Relaxed point defects in Cu2ZnSnS4 (Pmn21)

Each is one defect in a periodic cell, named by the atoms that it adds and removes. Nearby atoms may have rearranged, and its site needn't be the most stable one. Unless it was free, the lattice is the bulk crystal's, which may come from another functional.

Cu in place of one Zn atom (Cu41S80Sn20Zn19, charge -1), relaxed in r2SCAN:
160
Lattice="-15.2135 0 0 -7.6068 -6.616 12.6078 -7.6068 13.2321 6.3039" pbc="T T T"
S -17.02 1.043 2.309
S -13.409 1.044 2.308
S -9.454 1.034 2.302
S -5.76 1.032 2.302
S -11.416 4.501 2.335
S -3.807 4.5 2.334
S -15.217 4.4 2.446
S -7.609 4.439 2.427
Sn -11.456 2.192 3.117
Zn -7.606 2.205 3.128
Sn -3.758 2.191 3.116
Cu -17.109 -1.08 3.157
Cu -13.319 -1.078 3.159
Cu -9.502 -1.109 3.163
Cu -5.71 -1.111 3.161
Cu -15.214 2.214 3.151
Cu -17.094 5.479 3.159
Cu -13.345 5.483 3.159
Cu -9.511 5.492 3.165
Cu -5.711 5.495 3.167
S -17.165 -1.019 5.448
S -13.263 -1.017 5.448
S -9.56 -1.031 5.448
S -5.656 -1.031 5.446
S -15.216 2.087 5.439
S -7.609 2.103 5.475
S -17.156 5.577 5.451
S -13.272 5.578 5.451
S -9.559 5.586 5.451
S -5.652 5.585 5.452
S -15.214 8.714 5.474
S -7.607 8.72 5.478
S -19.018 2.171 5.565
S -11.411 2.175 5.567
S -19.013 8.795 5.58
S -11.414 8.795 5.58
Zn -19.01 -2.203 6.28
Sn -15.213 -2.216 6.282
Zn -11.421 -2.205 6.28
Sn -7.608 -2.228 6.289
Cu -17.102 1.134 6.311
Cu -13.328 1.138 6.312
Cu -9.52 1.113 6.309
Cu -5.698 1.115 6.305
Sn -15.213 4.336 6.277
Zn -19.002 4.393 6.264
Zn -11.422 4.4 6.265
Sn -7.606 4.39 6.287
Cu -20.911 7.727 6.317
Cu -17.119 7.714 6.315
Cu -13.309 7.716 6.314
Cu -9.516 7.727 6.317
Zn -19.019 11.026 6.294
Sn -15.212 11.004 6.287
Zn -11.401 11.026 6.292
Sn -7.605 11.013 6.292
S -19.017 -2.102 8.624
S -11.412 -2.103 8.624
S -20.969 1.026 8.594
S -17.068 1.024 8.599
S -13.362 1.024 8.6
S -9.46 1.026 8.597
S -19.021 4.508 8.62
S -11.412 4.509 8.621
S -20.968 7.643 8.603
S -17.062 7.635 8.601
S -13.363 7.636 8.6
S -9.458 7.642 8.604
S -19.022 11.132 8.637
S -11.403 11.132 8.635
S -15.214 -2.179 8.728
S -7.608 -2.177 8.727
S -15.214 4.44 8.734
S -7.608 4.435 8.73
S -15.213 11.05 8.728
S -22.82 11.06 8.733
Sn -19.015 -4.389 9.446
Zn -15.21 -4.407 9.431
Sn -11.408 -4.39 9.446
Sn -19.016 2.221 9.438
Zn -15.215 2.214 9.424
Sn -11.413 2.222 9.439
Zn -7.608 2.203 9.43
Zn -22.819 8.834 9.43
Sn -19.011 8.84 9.436
Zn -15.212 8.822 9.43
Sn -11.414 8.84 9.436
Zn -7.604 -4.399 9.463
Cu -20.927 -1.115 9.467
Cu -17.11 -1.115 9.472
Cu -13.319 -1.115 9.471
Cu -9.503 -1.116 9.469
Cu -20.925 5.5 9.47
Cu -17.114 5.494 9.468
Cu -13.318 5.498 9.471
Cu -9.507 5.498 9.468
S -20.87 -1.037 11.747
S -9.56 -1.039 11.749
S -15.216 -4.515 11.775
S -7.606 -4.503 11.788
S -17.169 -1.036 11.758
S -13.259 -1.037 11.758
S -22.822 2.095 11.778
S -15.215 2.096 11.777
S -24.77 5.587 11.755
S -20.867 5.587 11.755
S -17.164 5.588 11.755
S -13.258 5.589 11.757
S -22.822 8.722 11.776
S -15.215 8.716 11.776
S -19.02 -4.439 11.885
S -11.41 -4.444 11.886
S -19.018 2.179 11.884
S -11.407 2.18 11.885
S -19.019 8.794 11.879
S -11.413 8.796 11.879
Cu -17.125 -5.502 12.626
Cu -13.309 -5.502 12.626
Cu -9.518 -5.498 12.65
Sn -22.821 -2.22 12.646
Zn -19.03 -2.209 12.606
Sn -15.214 -2.228 12.594
Zn -11.401 -2.214 12.605
Cu -20.912 1.101 12.621
Cu -17.123 1.107 12.625
Cu -13.304 1.108 12.621
Cu -9.516 1.098 12.624
Sn -22.818 4.385 12.59
Zn -19.013 4.407 12.593
Sn -15.211 4.386 12.587
Zn -11.407 4.408 12.595
Cu -24.731 7.731 12.618
Cu -20.915 7.731 12.619
Cu -17.125 7.73 12.623
Cu -13.307 7.732 12.624
Cu -20.907 -5.496 12.651
S -24.677 1.016 14.909
S -20.968 1.016 14.906
S -17.068 1.024 14.911
S -13.363 1.026 14.908
S -26.627 4.519 14.937
S -19.013 4.518 14.935
S -24.671 7.644 14.903
S -20.966 7.642 14.904
S -17.06 7.65 14.909
S -13.365 7.65 14.909
S -22.82 4.433 15.033
S -15.213 4.438 15.032
Sn -26.621 2.224 15.744
Zn -22.822 2.196 15.733
Sn -19.023 2.224 15.743
Zn -15.216 2.208 15.74
Cu -24.714 5.502 15.776
Cu -20.925 5.501 15.776
Cu -17.105 5.506 15.779
Cu -13.321 5.508 15.78
S -28.474 5.593 18.062
S -24.772 5.588 18.061
S -20.866 5.586 18.061
S -17.162 5.594 18.061
